Relaxed structures from a DFT study of Cl on N's site in Al7BN8 (Cm)

They can include metastable forms and reference structures, such as a clean host or a free molecule. Learned potentials proposed many of the starting structures, and made any amorphous part.

A periodic cell (Al42B6ClN47, charge +2), relaxed in r2SCAN:
96
Lattice="9.7657 0 0.0055 4.8829 -9.1373 0.0027 -0.0177 0 -10.5579" pbc="T T T"
Al 4.854 -3.005 -10.554
N 12.851 -6.098 -10.53
Al 9.891 -3.081 -10.531
N 8.014 -3.041 -10.53
Cl 5.574 -7.663 -9.633
Al 7.968 -7.634 -9.633
N 10.248 -7.583 -9.628
Al 12.187 -7.583 -9.635
Al 2.476 -4.583 -9.622
N 10.38 -4.594 -9.615
N 5.484 -4.514 -9.634
Al 7.377 -4.539 -9.641
N 5.482 -1.551 -9.612
Al 7.336 -1.594 -9.604
Al 2.484 -1.485 -9.646
N 10.358 -1.51 -9.642
N 7.964 -7.738 -7.762
Al 9.885 -7.616 -7.766
N 12.741 -7.51 -7.8
N 3.033 -4.697 -7.793
Al 4.945 -4.569 -7.845
Al 9.819 -4.551 -7.844
N 7.905 -4.451 -7.799
N 7.912 -1.664 -7.792
Al 4.928 -1.514 -7.842
Al 9.821 -1.539 -7.85
N 3.014 -1.385 -7.798
Al 4.804 -7.609 -7.533
N 5.533 -6.077 -6.966
Al 7.383 -6.092 -6.972
N 10.592 -6.065 -6.991
B 12.194 -6.042 -6.964
B 7.325 -3.054 -6.988
Al 2.488 -3.041 -6.976
N 5.698 -3.044 -7.017
N 10.417 -3.043 -7
N 0.809 -0.002 -6.999
B 2.464 -0.009 -6.983
N 5.536 -0.019 -6.975
Al 7.358 -0.05 -6.962
N 12.752 -6.088 -5.396
N 7.861 -3.047 -5.402
N 2.971 -0.003 -5.398
Al 9.757 -3.054 -5.288
N 3.142 -3.048 -5.261
Al 5.015 -3.035 -5.264
Al 4.87 -0.003 -5.262
N 8.029 -0.001 -5.255
Al 4.884 -6.057 -5.231
N 8.013 -6.089 -5.249
Al 9.884 -6.084 -5.239
Al 0.137 -0.026 -5.22
N 5.492 -7.587 -4.36
Al 7.376 -7.579 -4.366
N 10.375 -7.637 -4.362
Al 12.253 -7.648 -4.373
N 5.509 -4.569 -4.359
Al 7.385 -4.594 -4.367
Al 2.489 -4.528 -4.371
N 10.378 -4.538 -4.357
Al 2.502 -1.566 -4.373
N 10.391 -1.572 -4.367
N 5.497 -1.496 -4.356
Al 7.375 -1.496 -4.368
Al 4.948 -7.626 -2.591
Al 9.829 -7.6 -2.594
Al 9.837 -4.575 -2.591
Al 4.96 -4.52 -2.614
Al 4.947 -1.539 -2.592
Al 9.855 -1.548 -2.622
N 12.802 -7.749 -2.521
N 7.912 -7.483 -2.514
N 7.923 -4.697 -2.517
N 3.049 -4.443 -2.52
N 3.033 -1.656 -2.525
N 7.934 -1.398 -2.517
N 10.593 -9.135 -1.77
N 5.708 -6.077 -1.763
B 7.311 0 -1.77
B 7.363 -6.086 -1.74
N 10.435 -6.09 -1.74
Al 12.26 -6.096 -1.733
N 10.591 -3.052 -1.729
B 2.457 -3.044 -1.724
N 5.543 -3.037 -1.703
Al 7.386 -3.047 -1.699
N 0.656 -0.017 -1.749
Al 2.507 -0.005 -1.709
Al 9.596 -0.283 -0.176
N 7.915 -6.072 -0.129
Al 4.911 -5.842 -0.135
N 2.98 -3.05 -0.115
N 7.787 -0.005 -0.107
Al 9.813 -6.022 -0.041
Al 5.078 -0.054 -0.023
N 3.195 -0.04 -0.007

A periodic cell (Al42B6ClN47), relaxed in r2SCAN:
96
Lattice="9.7657 0 0.0055 4.8829 -9.1373 0.0027 -0.0177 0 -10.5579" pbc="T T T"
N 12.86 -6.136 -10.501
Al 9.896 -3.058 -10.519
Al 4.881 -2.995 -10.542
N 8.018 -3.006 -10.516
Cl 5.717 -7.603 -9.64
Al 8.079 -7.631 -9.618
N 10.258 -7.582 -9.618
Al 2.487 -4.592 -9.6
N 10.388 -4.579 -9.604
N 5.492 -4.51 -9.628
Al 7.391 -4.523 -9.633
Al 2.506 -1.481 -9.63
N 5.516 -1.544 -9.609
N 10.398 -1.519 -9.64
Al 12.303 -7.712 -9.541
Al 7.397 -1.5 -9.542
Al 9.745 -1.451 -7.873
N 3.021 -4.614 -7.778
Al 4.927 -4.597 -7.834
N 7.89 -4.512 -7.793
Al 9.796 -4.511 -7.829
Al 4.966 -1.521 -7.835
N 3.05 -1.367 -7.787
N 8.014 -7.747 -7.741
Al 9.955 -7.588 -7.743
N 12.638 -7.257 -7.675
N 7.857 -1.847 -7.706
Al 4.695 -7.703 -7.637
Al 7.435 -0.048 -7.115
N 5.752 -9.125 -6.974
B 7.374 -9.131 -6.978
N 5.494 -6.149 -6.996
Al 7.356 -6.139 -6.972
N 10.549 -5.993 -6.957
N 5.671 -3.087 -6.998
B 7.312 -3.111 -6.971
Al 2.469 -2.988 -6.973
N 10.394 -2.983 -7.001
N 5.584 -0.02 -6.983
B 12.172 -5.973 -6.932
N 7.883 -9.133 -5.37
N 7.855 -3.082 -5.371
N 12.918 -9.13 -5.317
Al 4.872 -6.079 -5.251
N 12.74 -6.031 -5.35
Al 4.99 -3.048 -5.261
Al 9.749 -3.031 -5.282
Al 4.896 0 -5.28
N 7.985 -6.092 -5.233
Al 9.856 -6.058 -5.229
N 3.117 -3.031 -5.241
Al 0.143 -0.01 -5.235
Al 7.373 -7.585 -4.352
N 10.373 -7.621 -4.377
Al 12.258 -7.631 -4.423
N 5.493 -4.583 -4.354
Al 2.496 -1.544 -4.359
N 5.497 -1.504 -4.373
Al 7.38 -1.495 -4.421
N 5.495 -7.59 -4.338
Al 7.37 -4.599 -4.347
Al 2.48 -4.511 -4.339
N 10.366 -4.518 -4.338
N 10.387 -1.547 -4.343
N 12.8 -7.733 -2.583
Al 4.943 -7.634 -2.573
Al 9.828 -7.595 -2.604
Al 9.836 -4.563 -2.574
Al 4.96 -4.523 -2.603
Al 4.938 -1.535 -2.609
Al 9.841 -1.519 -2.588
N 7.924 -1.407 -2.583
N 7.911 -7.48 -2.501
N 7.922 -4.691 -2.499
N 3.049 -4.437 -2.491
N 3.024 -1.649 -2.512
N 10.566 -9.134 -1.823
B 7.308 -0.008 -1.835
N 5.709 -6.07 -1.749
B 7.384 -6.078 -1.715
N 10.447 -6.088 -1.743
Al 12.274 -6.12 -1.719
B 2.463 -3.044 -1.701
N 5.545 -3.026 -1.708
Al 7.391 -3.017 -1.692
N 10.592 -3.045 -1.718
N 0.632 -0.006 -1.67
Al 2.495 0.001 -1.673
N 7.73 -0.007 -0.316
N 7.96 -6.053 -0.134
Al 4.913 -5.846 -0.117
N 3.003 -3.055 -0.107
Al 9.861 -6.019 -0.029
Al 9.548 -0.209 -0.031
Al 5.141 -0.051 -0.04
N 3.239 -0.045 0.001

A periodic cell (Al42B6ClN47, charge -2), relaxed in r2SCAN:
96
Lattice="9.7657 0 0.0055 4.8829 -9.1373 0.0027 -0.0177 0 -10.5579" pbc="T T T"
N 8.074 -9.079 -10.494
N 12.897 -6.136 -10.504
Al 9.795 -6.046 -10.537
N 8.013 -3.072 -10.496
Al 9.891 -3.068 -10.51
Al 4.901 -3.01 -10.533
Al 9.516 -0.19 -10.527
Cl 5.734 -7.57 -9.655
N 10.381 -7.607 -9.624
Al 7.468 -4.698 -9.56
Al 2.502 -4.601 -9.596
N 10.417 -4.573 -9.618
N 5.52 -4.52 -9.628
N 5.497 -1.541 -9.609
Al 7.38 -1.547 -9.56
N 10.409 -1.531 -9.637
Al 2.518 -1.448 -9.618
Al 12.342 -7.729 -9.542
Al 7.982 -7.421 -9.499
Al 9.727 -4.579 -7.86
Al 9.74 -1.48 -7.874
Al 9.869 -7.569 -7.79
N 3.039 -4.652 -7.768
Al 4.964 -4.597 -7.836
Al 4.942 -1.51 -7.83
N 3.037 -1.445 -7.773
Al 4.728 -7.723 -7.664
N 12.673 -7.291 -7.651
N 7.838 -4.319 -7.678
N 7.84 -1.755 -7.704
N 7.959 -7.955 -7.64
Al 7.426 -6.15 -7.161
Al 7.405 -0.006 -7.074
N 10.442 -9.134 -6.98
N 5.522 -6.163 -7.022
Al 2.45 -3.042 -6.97
N 5.643 -3.05 -6.986
B 7.314 -3.043 -6.955
N 10.373 -3.03 -7.009
N 0.834 -0.043 -6.955
N 10.571 -6.015 -6.949
B 12.179 -6.002 -6.933
B 2.486 -0.068 -6.949
N 12.894 -9.135 -5.279
Al 4.892 -6.092 -5.284
N 7.979 -6.101 -5.311
N 12.755 -6.047 -5.335
Al 4.966 -3.041 -5.263
N 7.848 -3.034 -5.349
Al 9.739 -3.042 -5.285
N 2.988 -0.052 -5.329
Al 4.879 -0.001 -5.278
Al 9.843 -6.069 -5.243
N 3.093 -3.045 -5.223
Al 0.118 -0.03 -5.228
N 5.485 -7.604 -4.353
Al 7.367 -7.597 -4.413
N 10.369 -7.623 -4.371
Al 12.251 -7.631 -4.403
N 5.487 -4.584 -4.383
Al 7.369 -4.599 -4.42
N 5.476 -1.506 -4.354
Al 7.36 -1.496 -4.386
Al 2.473 -4.533 -4.335
N 10.364 -4.533 -4.339
Al 2.478 -1.563 -4.32
N 10.369 -1.561 -4.319
N 12.789 -7.746 -2.569
Al 4.934 -7.642 -2.581
Al 9.813 -7.595 -2.6
N 7.902 -7.504 -2.581
N 7.916 -4.676 -2.592
Al 9.827 -4.578 -2.573
Al 4.954 -4.529 -2.629
Al 4.926 -1.538 -2.585
Al 9.828 -1.519 -2.558
N 7.908 -1.422 -2.561
N 3.043 -4.442 -2.491
N 3.014 -1.648 -2.473
N 5.685 -6.071 -1.805
B 7.4 -6.078 -1.81
N 5.658 -0.001 -1.804
B 7.291 -0.035 -1.811
N 10.443 -6.095 -1.724
Al 12.268 -6.128 -1.7
Al 7.394 -3.062 -1.683
N 10.585 -3.053 -1.713
B 2.464 -3.039 -1.68
N 5.544 -3.044 -1.712
Al 7.373 -9.099 -1.635
N 0.619 0 -1.646
N 7.935 -6.058 -0.371
N 7.729 -0.049 -0.323
Al 4.948 -5.833 -0.145
N 3.017 -3.044 -0.103
Al 5.095 -0.015 -0.003

A periodic cell (Al42B6ClN47, charge -1, atomic moments summing to 0.4 μB), relaxed in r2SCAN:
96
Lattice="9.7657 0 0.0055 4.8829 -9.1373 0.0027 -0.0177 0 -10.5579" pbc="T T T"
Al 9.522 -0.197 -10.551
N 8.083 -9.12 -10.513
N 12.877 -6.138 -10.503
Al 9.891 -3.063 -10.515
Al 4.891 -3.006 -10.537
N 8.012 -3.042 -10.508
Cl 5.732 -7.582 -9.644
N 10.316 -7.601 -9.622
Al 2.49 -4.599 -9.598
Al 7.429 -4.61 -9.607
N 10.398 -4.576 -9.61
N 5.507 -4.52 -9.628
Al 2.511 -1.462 -9.621
N 5.503 -1.544 -9.609
Al 7.385 -1.527 -9.554
N 10.402 -1.527 -9.637
Al 12.32 -7.722 -9.542
Al 8.04 -7.516 -9.549
Al 9.739 -1.47 -7.873
Al 9.91 -7.583 -7.765
N 3.025 -4.639 -7.773
Al 4.94 -4.603 -7.835
Al 9.761 -4.549 -7.844
Al 4.952 -1.522 -7.831
N 3.042 -1.414 -7.777
N 7.984 -7.877 -7.67
Al 4.705 -7.721 -7.654
N 12.649 -7.278 -7.663
N 7.858 -4.412 -7.729
N 7.844 -1.804 -7.706
Al 7.389 -6.155 -7.06
Al 7.417 -0.032 -7.093
N 5.506 -6.163 -7.012
N 10.555 -6.008 -6.951
N 5.653 -3.075 -6.994
B 7.312 -3.089 -6.967
Al 2.457 -3.02 -6.969
N 10.38 -3.012 -7.004
N 0.847 -0.022 -6.963
B 2.487 -0.036 -6.96
N 5.569 -0.013 -6.983
B 12.172 -5.99 -6.931
N 7.849 -3.062 -5.361
N 12.903 -9.135 -5.297
Al 4.88 -6.09 -5.269
N 7.977 -6.102 -5.272
N 12.746 -6.043 -5.343
Al 4.976 -3.047 -5.263
Al 9.741 -3.041 -5.282
N 2.99 -0.033 -5.344
Al 4.884 -0.005 -5.278
Al 9.846 -6.068 -5.234
N 3.102 -3.042 -5.23
Al 0.127 -0.026 -5.23
Al 7.367 -7.597 -4.381
N 10.368 -7.627 -4.374
Al 12.251 -7.634 -4.413
N 5.487 -4.587 -4.37
Al 7.366 -4.603 -4.385
N 5.485 -1.508 -4.362
Al 7.368 -1.499 -4.404
N 5.487 -7.601 -4.347
Al 2.475 -4.527 -4.336
N 10.363 -4.53 -4.338
Al 2.484 -1.56 -4.333
N 10.375 -1.56 -4.328
N 12.791 -7.743 -2.575
Al 4.935 -7.641 -2.578
Al 9.817 -7.598 -2.602
N 7.917 -4.682 -2.552
Al 9.83 -4.572 -2.573
Al 4.953 -4.528 -2.617
Al 4.928 -1.54 -2.596
Al 9.831 -1.52 -2.57
N 7.913 -1.416 -2.571
N 7.903 -7.495 -2.543
N 3.042 -4.442 -2.489
N 3.015 -1.65 -2.485
N 5.69 -6.073 -1.78
B 7.391 -6.078 -1.768
N 5.666 -0.003 -1.814
B 7.296 -0.025 -1.822
N 10.441 -6.094 -1.732
Al 12.267 -6.127 -1.71
N 10.587 -3.051 -1.714
B 2.462 -3.042 -1.687
N 5.541 -3.039 -1.711
Al 7.389 -3.042 -1.69
N 0.622 -0.004 -1.653
Al 7.372 -9.117 -1.645
N 7.945 -6.053 -0.282
N 7.727 -0.03 -0.319
Al 4.928 -5.842 -0.133
N 3.01 -3.05 -0.101
Al 9.835 -6.034 -0.003
Al 5.109 -0.036 -0.022

A periodic cell (Al42B6ClN47, charge +1, atomic moments summing to 0.4 μB), relaxed in r2SCAN:
96
Lattice="9.7657 0 0.0055 4.8829 -9.1373 0.0027 -0.0177 0 -10.5579" pbc="T T T"
N 8.041 -9.115 -10.526
N 12.866 -6.095 -10.527
N 8.012 -3.062 -10.521
Al 9.888 -3.079 -10.527
Al 4.868 -3.009 -10.548
Cl 5.573 -7.655 -9.635
N 10.292 -7.592 -9.632
Al 12.202 -7.585 -9.629
Al 7.952 -7.523 -9.566
Al 2.484 -4.58 -9.618
Al 7.417 -4.608 -9.612
N 10.394 -4.583 -9.623
N 5.502 -4.518 -9.634
Al 7.334 -1.602 -9.603
Al 2.492 -1.464 -9.637
N 5.476 -1.545 -9.614
N 10.362 -1.508 -9.638
Al 9.778 -4.589 -7.862
Al 9.844 -7.595 -7.784
N 12.762 -7.505 -7.792
N 3.045 -4.708 -7.789
Al 4.964 -4.564 -7.846
N 7.905 -1.631 -7.792
Al 9.813 -1.556 -7.846
Al 4.919 -1.504 -7.84
N 3.01 -1.427 -7.791
N 7.929 -7.875 -7.697
N 7.875 -4.34 -7.747
Al 4.826 -7.62 -7.527
Al 7.427 -6.103 -7.071
N 5.556 -6.081 -6.983
N 10.61 -6.072 -6.984
B 12.206 -6.05 -6.965
Al 2.481 -3.065 -6.976
N 10.409 -3.071 -7.007
N 5.683 -3.023 -7.011
B 7.326 -3.025 -6.982
N 0.794 -0.032 -6.989
B 2.469 -0.047 -6.967
N 5.529 -0.002 -6.978
Al 7.352 -0.03 -6.961
N 12.766 -6.089 -5.39
N 7.858 -3.022 -5.387
N 2.97 -0.034 -5.37
N 8.012 -6.091 -5.294
N 3.132 -3.054 -5.252
Al 9.753 -3.061 -5.292
Al 5.005 -3.028 -5.267
Al 4.867 -0.002 -5.263
Al 4.901 -6.059 -5.25
Al 9.881 -6.087 -5.247
Al 0.128 -0.036 -5.22
N 8.02 0 -5.246
N 5.49 -7.591 -4.372
Al 7.377 -7.583 -4.4
N 10.376 -7.635 -4.358
Al 12.253 -7.644 -4.371
N 5.508 -4.566 -4.373
Al 7.386 -4.592 -4.405
Al 2.49 -4.536 -4.367
N 10.38 -4.544 -4.356
Al 2.497 -1.574 -4.353
N 10.385 -1.58 -4.359
Al 7.368 -1.492 -4.356
N 5.49 -1.495 -4.346
Al 4.948 -7.626 -2.601
Al 9.827 -7.596 -2.59
N 7.912 -7.491 -2.557
N 7.922 -4.684 -2.563
Al 9.834 -4.577 -2.591
Al 4.96 -4.519 -2.626
Al 4.944 -1.537 -2.58
Al 9.851 -1.548 -2.615
N 12.8 -7.749 -2.519
N 3.048 -4.444 -2.517
N 3.03 -1.651 -2.502
N 7.929 -1.394 -2.505
N 10.587 -9.135 -1.758
N 5.694 -6.075 -1.792
B 7.374 -6.085 -1.781
B 7.311 -0.002 -1.761
Al 7.395 -9.118 -1.689
N 10.432 -6.087 -1.728
Al 12.257 -6.095 -1.722
Al 7.39 -3.061 -1.695
B 2.463 -3.038 -1.711
N 5.545 -3.041 -1.706
N 10.591 -3.05 -1.726
N 0.658 -0.013 -1.75
N 7.897 -6.069 -0.265
Al 9.606 -0.283 -0.172
Al 4.927 -5.833 -0.149
N 2.99 -3.038 -0.113
N 7.801 -0.01 -0.105
Al 9.791 -6.029 -0.015
Al 5.055 -0.035 -0.007

A periodic cell (Al42B6ClN47, charge +2), relaxed in r2SCAN:
96
Lattice="9.7657 0 0.0055 4.8829 -9.1373 0.0027 -0.0177 0 -10.5579" pbc="T T T"
Al 5 -6.084 -10.547
N 12.893 -6.085 -10.532
N 8.01 -3.053 -10.534
Al 9.883 -3.053 -10.546
N 3.129 0 -10.54
Al 4.998 0 -10.55
N 5.483 -7.639 -9.657
Al 7.346 -7.645 -9.689
N 10.381 -7.575 -9.67
Al 12.271 -7.579 -9.657
N 5.499 -1.563 -9.674
Al 7.388 -1.559 -9.661
Al 2.463 -1.494 -9.692
N 10.367 -1.499 -9.655
Al 2.484 -4.604 -9.649
N 10.367 -4.593 -9.623
N 5.484 -4.543 -9.624
Al 7.367 -4.534 -9.646
Al 9.704 -7.329 -8.02
Al 4.822 -1.81 -8.023
Al 5.004 -7.577 -7.885
Al 4.944 -4.627 -7.855
Al 9.827 -4.512 -7.853
Al 9.887 -1.561 -7.884
N 7.892 -7.726 -7.809
N 12.832 -7.478 -7.807
N 3.032 -4.704 -7.795
N 7.915 -4.435 -7.793
N 7.95 -1.658 -7.811
N 3.01 -1.416 -7.814
B 7.316 -9.135 -6.996
N 5.539 -6.099 -6.974
Al 7.361 -6.062 -6.958
N 10.584 -6.068 -7.007
B 12.233 -6.077 -6.984
Al 2.478 -3.076 -6.96
N 5.704 -3.07 -7.009
B 7.346 -3.061 -6.986
N 10.422 -3.039 -6.972
N 0.805 0 -7.015
Cl 5.553 -0.001 -6.984
Al 7.783 0 -6.996
N 12.73 -6.095 -5.404
N 7.847 -3.043 -5.406
N 2.935 -0.001 -5.379
Al 4.862 -6.091 -5.268
N 8.016 -6.092 -5.25
N 3.133 -3.045 -5.253
Al 9.745 -3.047 -5.266
Al 9.887 -6.081 -5.242
Al 5.003 -3.058 -5.246
Al 0.174 -0.001 -5.214
N 8.046 0 -5.224
Al 4.726 0 -4.925
N 5.495 -4.599 -4.364
Al 7.374 -4.599 -4.358
Al 2.49 -4.538 -4.361
N 10.378 -4.538 -4.361
N 5.48 -7.575 -4.341
N 10.389 -7.621 -4.332
Al 12.276 -7.642 -4.347
Al 7.338 -7.542 -4.336
Al 2.455 -1.596 -4.338
N 10.363 -1.563 -4.338
N 5.506 -1.517 -4.335
Al 7.392 -1.496 -4.35
Al 4.952 -7.625 -2.561
Al 4.959 -4.568 -2.589
Al 9.842 -4.571 -2.586
Al 9.834 -1.513 -2.558
N 12.803 -7.742 -2.509
Al 9.845 -7.578 -2.539
N 7.93 -7.486 -2.517
N 7.927 -4.699 -2.522
N 3.044 -4.44 -2.525
N 3.048 -1.652 -2.519
Al 4.964 -1.56 -2.542
N 7.92 -1.395 -2.512
N 5.714 -6.089 -1.738
B 7.337 -6.081 -1.724
N 10.442 -6.069 -1.718
Al 12.278 -6.084 -1.7
B 2.455 -3.057 -1.726
N 5.56 -3.069 -1.722
Al 7.396 -3.054 -1.703
N 10.597 -3.049 -1.736
N 0.668 0 -1.719
Al 2.506 0 -1.712
N 5.705 0 -1.742
B 7.338 0 -1.724
N 7.87 -6.085 -0.122
N 2.987 -3.054 -0.125
N 7.859 0 -0.122
Al 9.765 -6.059 -0.03
Al 4.883 -3.079 -0.035
Al 9.758 0 -0.01

A periodic cell (Al42B6ClN47), relaxed in r2SCAN:
96
Lattice="9.7657 0 0.0055 4.8829 -9.1373 0.0027 -0.0177 0 -10.5579" pbc="T T T"
Al 5.004 -6.092 -10.546
N 12.896 -6.069 -10.525
Al 4.817 -3.077 -10.514
N 8.03 -3.052 -10.524
Al 9.908 -3.05 -10.548
N 3.129 -0.016 -10.533
Al 5.001 -0.006 -10.531
Al 7.347 -7.65 -9.679
N 10.374 -7.568 -9.658
N 5.524 -1.536 -9.664
N 10.399 -1.505 -9.651
N 5.481 -7.644 -9.65
Al 12.268 -7.571 -9.65
N 5.519 -4.584 -9.643
N 10.395 -4.585 -9.626
Al 2.543 -4.536 -9.602
Al 7.379 -4.538 -9.632
Al 2.521 -1.56 -9.643
Al 7.388 -1.562 -9.637
Al 4.639 -2.006 -8.105
Al 9.691 -7.378 -7.994
Al 4.968 -7.543 -7.876
Al 4.833 -4.524 -7.893
Al 9.935 -1.541 -7.87
N 7.867 -7.65 -7.809
N 12.809 -7.542 -7.805
Al 9.867 -4.527 -7.849
N 7.953 -4.427 -7.787
N 7.995 -1.673 -7.803
N 2.944 -4.906 -7.727
N 2.939 -1.188 -7.726
Al 2.577 -3.087 -7.11
N 5.636 -9.08 -6.995
B 7.306 -9.067 -6.995
B 12.198 -6.152 -6.974
N 10.544 -6.119 -6.987
N 5.504 -6.034 -7.001
Al 7.333 -6.014 -6.964
N 5.786 -3.053 -6.989
B 7.371 -3.053 -6.984
N 10.482 -3.042 -6.995
Cl 5.529 -0.088 -7.028
Al 7.773 -0.04 -6.983
N 12.726 -6.137 -5.375
N 7.896 -3.04 -5.378
N 7.825 -9.091 -5.342
Al 4.859 -6.074 -5.282
N 3.15 -3.048 -5.312
Al 5.024 -3.049 -5.271
Al 9.791 -3.044 -5.292
Al 5.045 -9.119 -5.21
N 7.997 -6.078 -5.242
Al 9.867 -6.091 -5.24
N 8.037 -0.006 -5.207
Al 4.747 -0.001 -4.964
N 5.499 -4.586 -4.353
Al 7.376 -4.583 -4.353
Al 2.499 -4.543 -4.412
N 10.382 -4.545 -4.372
Al 2.477 -1.585 -4.394
N 10.379 -1.549 -4.356
Al 12.265 -7.65 -4.328
N 5.476 -7.559 -4.334
N 10.376 -7.626 -4.316
Al 7.338 -7.533 -4.324
N 5.51 -1.513 -4.322
Al 7.396 -1.506 -4.341
Al 4.949 -7.62 -2.557
Al 4.955 -4.554 -2.579
Al 9.84 -4.569 -2.597
N 3.04 -4.456 -2.577
N 3.045 -1.636 -2.571
Al 9.838 -1.513 -2.576
N 12.801 -7.745 -2.493
Al 9.84 -7.585 -2.526
N 7.927 -7.483 -2.503
N 7.925 -4.693 -2.516
Al 4.956 -1.564 -2.531
N 7.923 -1.401 -2.503
B 2.45 -3.064 -1.771
N 10.575 -3.047 -1.767
N 10.589 -9.136 -1.727
N 5.715 -6.09 -1.738
B 7.346 -6.083 -1.71
N 10.442 -6.066 -1.721
Al 12.281 -6.068 -1.696
N 5.543 -3.065 -1.682
Al 7.383 -3.053 -1.677
N 0.666 -0.002 -1.722
Al 2.507 -0.017 -1.708
B 7.346 0 -1.702
N 2.951 -3.057 -0.276
N 12.761 -9.135 -0.113
N 7.889 -6.091 -0.123
Al 9.787 -6.05 -0.02
Al 0.013 -0.013 -0.003

A periodic cell (Al42B6ClN47, charge -2), relaxed in r2SCAN:
96
Lattice="9.7657 0 0.0055 4.8829 -9.1373 0.0027 -0.0177 0 -10.5579" pbc="T T T"
Al 5.033 0 -10.553
Al 4.97 -6.079 -10.532
N 12.867 -6.141 -10.494
Al 9.854 -3.058 -10.528
N 7.985 -2.997 -10.497
Al 9.729 0 -10.546
N 5.506 -7.617 -9.671
Al 7.365 -7.636 -9.715
N 5.519 -1.551 -9.653
Al 2.484 -1.505 -9.716
N 10.389 -1.519 -9.667
Al 12.333 -7.718 -9.561
N 10.401 -7.585 -9.648
Al 2.478 -4.634 -9.612
N 10.355 -4.599 -9.605
N 5.472 -4.539 -9.608
Al 7.361 -4.503 -9.61
Al 7.45 -1.419 -9.564
Al 9.753 -7.357 -7.983
Al 4.873 -1.783 -7.987
N 7.922 -7.717 -7.863
Al 4.91 -7.644 -7.91
Al 9.792 -1.493 -7.907
N 3.044 -1.425 -7.866
N 3.018 -4.628 -7.767
Al 4.921 -4.64 -7.834
N 7.904 -4.512 -7.766
Al 9.806 -4.496 -7.831
N 12.76 -7.261 -7.69
N 7.876 -1.878 -7.695
Al 7.793 0 -7.246
B 7.348 -9.135 -7.051
N 5.525 -6.142 -6.989
N 10.551 -6.018 -6.983
N 5.671 -3.12 -6.984
Al 2.472 -3.005 -6.951
N 10.408 -2.994 -6.985
N 0.853 0 -7.045
Al 7.356 -6.134 -6.947
B 12.238 -6.007 -6.943
B 7.351 -3.132 -6.947
Cl 5.552 0 -6.896
N 2.93 0.001 -5.574
N 12.75 -6.035 -5.36
N 7.868 -3.102 -5.363
N 8.065 -0.002 -5.356
Al 4.882 -6.107 -5.261
Al 9.764 -3.03 -5.257
Al 0.187 0.001 -5.269
N 8 -6.127 -5.215
Al 9.873 -6.076 -5.228
Al 4.99 -3.062 -5.229
N 3.117 -3.01 -5.218
Al 4.59 0 -4.702
Al 12.289 -7.651 -4.418
N 10.424 -7.591 -4.351
N 5.541 -1.547 -4.353
Al 7.406 -1.489 -4.419
N 5.513 -7.596 -4.34
Al 7.4 -7.648 -4.27
N 5.485 -4.609 -4.338
Al 7.368 -4.62 -4.321
Al 2.485 -4.517 -4.323
N 10.368 -4.529 -4.336
Al 2.517 -1.489 -4.274
N 10.395 -1.54 -4.338
N 12.824 -7.741 -2.577
Al 4.973 -7.623 -2.562
Al 9.757 -7.64 -2.577
Al 9.815 -4.592 -2.559
Al 4.933 -4.546 -2.562
Al 4.872 -1.498 -2.579
Al 9.857 -1.514 -2.56
N 7.944 -1.399 -2.578
N 7.905 -4.637 -2.486
N 3.024 -4.502 -2.489
N 7.859 -7.299 -2.406
N 2.974 -1.84 -2.412
Al 2.579 -0.001 -1.834
B 7.363 -0.001 -1.783
Al 12.261 -6.155 -1.686
N 5.674 -6.051 -1.71
N 10.416 -6.117 -1.722
B 7.326 -6.024 -1.679
B 2.442 -3.116 -1.682
N 10.558 -3.086 -1.706
N 5.533 -3.02 -1.723
Al 7.377 -2.984 -1.689
N 0.702 0.001 -1.718
N 5.73 0 -1.742
N 7.871 0 -0.301
N 7.875 -6.036 -0.079
N 2.992 -3.103 -0.083
Al 9.777 -6.08 -0.015
Al 4.893 -3.057 -0.017
N 3.169 -0.001 -0.03
